Relaxed structures: RbInAs

In RbInAs, every Rb atom was replaced by Na, K or Cs. Each began in the structure of RbInAs, and the atoms and the lattice relaxed within its symmetry.

RbInAs (C2/m), relaxed in TM (VASP):
{"group": "C2/m", "cell": {"a": 11.338, "b": 4.343, "c": 8.014, "beta": 100.38}, "sites": [["As", "4i", 0.1821, 0, 0.7841], ["In", "4i", 0.1218, 0.5, 0.9563], ["Rb", "4i", 0.1173, 0, 0.3279]]}

NaInAs (C2/m), relaxed in PBEsol (VASP):
{"group": "C2/m", "cell": {"a": 10.353, "b": 4.214, "c": 7.452, "beta": 101.07}, "sites": [["As", "4i", 0.1782, 0, 0.7456], ["In", "4i", 0.121, 0.5, 0.9419], ["Na", "4i", 0.1234, 0, 0.3385]]}

NaInAs (C2/m), relaxed in r2SCAN (VASP):
{"group": "C2/m", "cell": {"a": 10.391, "b": 4.232, "c": 7.472, "beta": 100.93}, "sites": [["As", "4i", 0.1794, 0, 0.7467], ["In", "4i", 0.1205, 0.5, 0.9404], ["Na", "4i", 0.1235, 0, 0.3418]]}

KInAs (C2/m), relaxed in r2SCAN (VASP):
{"group": "C2/m", "cell": {"a": 11.169, "b": 4.356, "c": 7.838, "beta": 100.75}, "sites": [["As", "4i", 0.181, 0, 0.775], ["In", "4i", 0.1208, 0.5, 0.9512], ["K", "4i", 0.12, 0, 0.3294]]}

KInAs (C2/m), relaxed in TM (VASP):
{"group": "C2/m", "cell": {"a": 11.094, "b": 4.29, "c": 7.767, "beta": 100.97}, "sites": [["As", "4i", 0.1802, 0, 0.7705], ["In", "4i", 0.122, 0.5, 0.9532], ["K", "4i", 0.1184, 0, 0.3249]]}

CsInAs (C2/m), relaxed in r2SCAN (VASP):
{"group": "C2/m", "cell": {"a": 11.626, "b": 4.451, "c": 8.469, "beta": 99.55}, "sites": [["As", "4i", 0.1844, 0, 0.8024], ["Cs", "4i", 0.1178, 0, 0.3355], ["In", "4i", 0.1216, 0.5, 0.959]]}

CsInAs (C2/m), relaxed in TM (VASP):
{"group": "C2/m", "cell": {"a": 11.559, "b": 4.386, "c": 8.333, "beta": 99.74}, "sites": [["As", "4i", 0.1839, 0, 0.7985], ["Cs", "4i", 0.1165, 0, 0.3329], ["In", "4i", 0.122, 0.5, 0.9601]]}

KInAs (C2/m), held on the lattice of RbInAs, relaxed in PBEsol (VASP):
{"group": "C2/m", "cell": {"a": 11.305, "b": 4.377, "c": 8.001, "beta": 100.27}, "sites": [["As", "4i", 0.1816, 0, 0.7797], ["In", "4i", 0.1217, 0.5, 0.9535], ["K", "4i", 0.1197, 0, 0.3254]]}

KInAs (C2/m), held on the lattice of RbInAs, relaxed in r2SCAN (VASP):
{"group": "C2/m", "cell": {"a": 11.411, "b": 4.409, "c": 8.102, "beta": 100.22}, "sites": [["As", "4i", 0.1821, 0, 0.7825], ["In", "4i", 0.1218, 0.5, 0.9533], ["K", "4i", 0.1198, 0, 0.3265]]}

KInAs (C2/m), held on the lattice of RbInAs, relaxed in TM (VASP):
{"group": "C2/m", "cell": {"a": 11.338, "b": 4.342, "c": 8.013, "beta": 100.35}, "sites": [["As", "4i", 0.1814, 0, 0.7781], ["In", "4i", 0.123, 0.5, 0.9557], ["K", "4i", 0.118, 0, 0.3228]]}
